Relaxed crystal structures

N5S5Cl (C2/c), relaxed in r2SCAN+D4:
{"group": "C2/c", "cell": {"a": 7.961, "b": 14.287, "c": 7.161, "beta": 98.51}, "sites": [["N", "4e", 0, 0.3968, 0.25], ["N", "8f", 0.1501, 0.4498, 0.6932], ["N", "8f", 0.1718, 0.2726, 0.7304], ["S", "4e", 0, 0.779, 0.25], ["S", "8f", 0.1742, 0.4411, 0.2096], ["S", "8f", 0.2251, 0.135, 0.2943], ["Cl", "4a", 0, 0, 0]]}

N2S3Cl2 (P21), relaxed in r2SCAN+D4:
{"group": "P2_1", "cell": {"a": 6.421, "b": 11.087, "c": 4.439, "beta": 87.3}, "sites": [["S", "2a", 0.3332, 0.8975, 0.7096], ["S", "2a", 0.3177, 0.0664, -0.0525], ["S", "2a", 0.6911, 0.947, 0.0109], ["N", "2a", 0.5677, 0.8676, 0.7671], ["N", "2a", 0.532, 0.0452, 0.1197], ["Cl", "2a", 0.1513, 0.7795, 1.0068], ["Cl", "2a", 0.9466, 0.0378, 0.5934]]}

CN2S2Cl2 (Fmm2), relaxed in r2SCAN+D4:
{"group": "Fmm2", "cell": {"a": 6.684, "b": 9.434, "c": 9.59}, "sites": [["S", "8c", 0, 0.1077, 0.3], ["N", "8c", 0, 0.1226, 0.4654], ["C", "4a", 0, 0, 0.5335], ["Cl", "4a", 0, 0, 0.7114], ["Cl", "4a", 0, 0, 0.0316]]}

CN2S2Cl2 (P-1), relaxed in r2SCAN+D4:
{"group": "P-1", "cell": {"a": 10.846, "b": 4.445, "c": 10.061, "alpha": 51.38, "beta": 119.81, "gamma": 87.38}, "sites": [["S", "2i", 0.8589, 0.1342, 0.0371], ["S", "2i", 0.6364, 0.1518, 0.9115], ["N", "2i", 0.889, 0.0447, 0.2318], ["N", "2i", 0.6287, 0.1181, 0.0768], ["C", "2i", 0.7618, 0.0581, 0.226], ["Cl", "2i", 0.7772, -0.005, 0.4197], ["Cl", "2i", 0.7669, -0.0231, 0.7408]]}

CN2S2Cl2 (C2/m), relaxed in r2SCAN+D4:
{"group": "C2/m", "cell": {"a": 9.799, "b": 6.64, "c": 10.625, "beta": 117.27}, "sites": [["S", "4i", 0.0893, 0, 0.8885], ["S", "4i", 0.9753, 0, 0.6732], ["N", "4i", 0.256, 0, 0.8979], ["N", "4i", 0.1267, 0, 0.6524], ["C", "4i", 0.2568, 0, 0.773], ["Cl", "4i", 0.4273, 0, 0.7672], ["Cl", "4i", 0.7608, 0, 0.7843]]}

N3S4Cl (Cmcm), relaxed in r2SCAN+D4:
{"group": "Cmcm", "cell": {"a": 6.192, "b": 9.715, "c": 10.527}, "sites": [["N", "4c", 0, 0.0945, 0.25], ["N", "8f", 0, 0.3139, 0.0968], ["S", "8f", 0, 0.1566, 0.112], ["S", "8f", 0, 0.4652, 0.1507], ["Cl", "4c", 0, 0.7309, 0.25]]}

N3S4Cl (Cmcm), relaxed in r2SCAN:
{"group": "Cmcm", "cell": {"a": 6.337, "b": 9.862, "c": 10.862}, "sites": [["N", "4c", 0, 0.1031, 0.25], ["N", "8f", 0, 0.3198, 0.1017], ["S", "8f", 0, 0.1646, 0.1163], ["S", "8f", 0, 0.4692, 0.1536], ["Cl", "4c", 0, 0.7308, 0.25]]}

N3S4Br (Cmcm), relaxed in r2SCAN+D4:
{"group": "Cmcm", "cell": {"a": 6.377, "b": 9.851, "c": 10.568}, "sites": [["N", "4c", 0, 0.101, 0.25], ["N", "8f", 0, 0.3167, 0.0964], ["S", "8f", 0, 0.1615, 0.1122], ["S", "8f", 0, 0.4656, 0.1509], ["Br", "4c", 0, 0.7451, 0.25]]}

CON2S2 (C2/c), relaxed in r2SCAN+D4:
{"group": "C2/c", "cell": {"a": 6.448, "b": 6.03, "c": 10.513, "beta": 102.99}, "sites": [["S", "8f", 0.0256, 0.6742, 0.3492], ["N", "8f", 0.0308, 0.415, 0.3639], ["C", "4e", 0, 0.2903, 0.25], ["O", "4e", 0, 0.086, 0.25]]}

C2O2N2S2 (C2/c), relaxed in r2SCAN+D4:
{"group": "C2/c", "cell": {"a": 6.857, "b": 6.898, "c": 9.514, "beta": 92.75}, "sites": [["S", "8f", 0.0479, 0.3271, 0.3558], ["N", "8f", 0.0587, 0.099, 0.3648], ["C", "4e", 0, 1.0001, 0.25], ["C", "4e", 0, 0.7781, 0.25], ["O", "8f", 0.0938, 0.699, 0.3499]]}

C2O2N2S2 (C2/c), relaxed in r2SCAN+D4:
{"group": "C2/c", "cell": {"a": 8.976, "b": 6.847, "c": 7.24, "beta": 99.35}, "sites": [["S", "8f", 0.1121, 0.4248, 0.3147], ["N", "8f", 0.1229, 0.1943, 0.3242], ["C", "4e", 0, 0.0951, 0.25], ["C", "4e", 0, 0.8724, 0.25], ["O", "8f", 0.0877, 0.7939, 0.3802]]}

C2O2N2S2 (P21212), relaxed in r2SCAN+D4:
{"group": "P2_12_12", "cell": {"a": 15.152, "b": 4.232, "c": 4.623}, "sites": [["S", "4c", 0.0626, 0.9444, -0.0423], ["N", "4c", 0.1111, 0.1606, 0.2283], ["C", "4c", 0.1757, 0.3289, 0.2235], ["O", "4c", 0.237, 0.4939, 0.2502]]}

C2O2N2S2 (C2/c), relaxed in r2SCAN+D4:
{"group": "C2/c", "cell": {"a": 7.546, "b": 6.823, "c": 10.134, "beta": 97.1}, "sites": [["S", "8f", 0.1024, 0.741, 0.8256], ["N", "8f", 0.049, 0.9014, 0.9399], ["C", "8f", 0.948, 0.89, 0.0504], ["O", "8f", 0.8901, 0.7618, 0.1108]]}
